Relaxed crystal structures

Lu2MgZrO6 (Cmc21), relaxed in HSE06:
{"group": "Cmc2_1", "cell": {"a": 8.602, "b": 10.561, "c": 5.316}, "sites": [["Lu", "8b", 0.1883, 0.1089, 0], ["Zr", "4a", 0, 0.3965, 0.0663], ["Mg", "4a", 0, 0.1868, 0.4793], ["O", "8b", 0.1517, 0.5228, 0.2857], ["O", "8b", 0.1575, 0.2731, 0.2672], ["O", "4a", 0, 0.0271, 0.281], ["O", "4a", 0, 0.2305, 0.8336]]}

Lu2ZnZrO6 (Cmc21), relaxed in HSE06:
{"group": "Cmc2_1", "cell": {"a": 8.608, "b": 10.61, "c": 5.296}, "sites": [["Lu", "8b", 0.1877, 0.1079, 0], ["Zr", "4a", 0, 0.3977, 0.0659], ["Zn", "4a", 0, 0.1922, 0.4812], ["O", "8b", 0.1512, 0.5233, 0.2844], ["O", "8b", 0.1602, 0.2759, 0.2591], ["O", "4a", 0, 0.0314, 0.2966], ["O", "4a", 0, 0.2288, 0.8329]]}

Lu2BeZrO6 (Cmc21), relaxed in HSE06:
{"group": "Cmc2_1", "cell": {"a": 8.58, "b": 10.5, "c": 5.026}, "sites": [["Lu", "8b", 0.1843, 0.1092, 0], ["Zr", "4a", 0, 0.3953, 0.0635], ["Be", "4a", 0, 0.1995, 0.4558], ["O", "8b", 0.1516, 0.5212, 0.2801], ["O", "8b", 0.1467, 0.269, 0.2874], ["O", "4a", 0, 0.052, 0.3402], ["O", "4a", 0, 0.2244, 0.7866]]}

Lu4Zr2O7N2 (C2/m), relaxed in HSE06:
{"group": "C2/m", "cell": {"a": 13.872, "b": 3.361, "c": 8.3, "beta": 100.05}, "sites": [["Lu", "4i", 0.1346, 0.5, 0.4859], ["Zr", "4i", 0.1993, 0.5, 0.13], ["Lu", "4i", 0.4698, 0.5, 0.1819], ["O", "4i", 0.1296, 0, 0.2854], ["N", "4i", 0.3243, 0.5, 0.0241], ["O", "4i", 0.2894, 0.5, 0.3693], ["O", "4i", 0.4703, 0, 0.344], ["O", "2b", 0, 0.5, 0]]}

Lu2ZnZrO6 (R3), relaxed in HSE06:
{"group": "R3", "cell": {"a": 5.495, "c": 14.601}, "sites": [["Lu", "3a", 0, 0, 0.141], ["Lu", "3a", 0, 0, 0.3564], ["Zn", "3a", 0, 0, 0.6391], ["Zr", "3a", 0, 0, 0.8532], ["O", "9b", 0.3147, 0.0111, 0.2493], ["O", "9b", 0.7136, 0.0045, 0.7535]]}

Lu2ZnZrO6 (P-4m2), relaxed in HSE06:
{"group": "P-4m2", "cell": {"a": 3.674, "c": 9.39}, "sites": [["Zn", "1a", 0, 0, 0], ["Lu", "2f", 0.5, 0.5, 0.2373], ["Zr", "1d", 0, 0, 0.5], ["O", "2g", 0, 0.5, 0.0895], ["O", "2g", 0, 0.5, 0.3918], ["O", "2g", 0.5, 0, 0.3353]]}

Lu2ZnZrO6 (P21/c), relaxed in HSE06:
{"group": "P2_1/n", "cell": {"a": 5.316, "b": 5.557, "c": 8.284, "beta": 92.67}, "sites": [["Lu", "4e", 0.4661, 0.0615, 0.2592], ["Zn", "2a", 0, 0, 0], ["Zr", "2d", 0, 0, 0.5], ["O", "4e", 0.1956, 0.2979, 0.0672], ["O", "4e", 0.1994, 0.2945, 0.4099], ["O", "4e", 0.6514, 0.423, 0.2312]]}
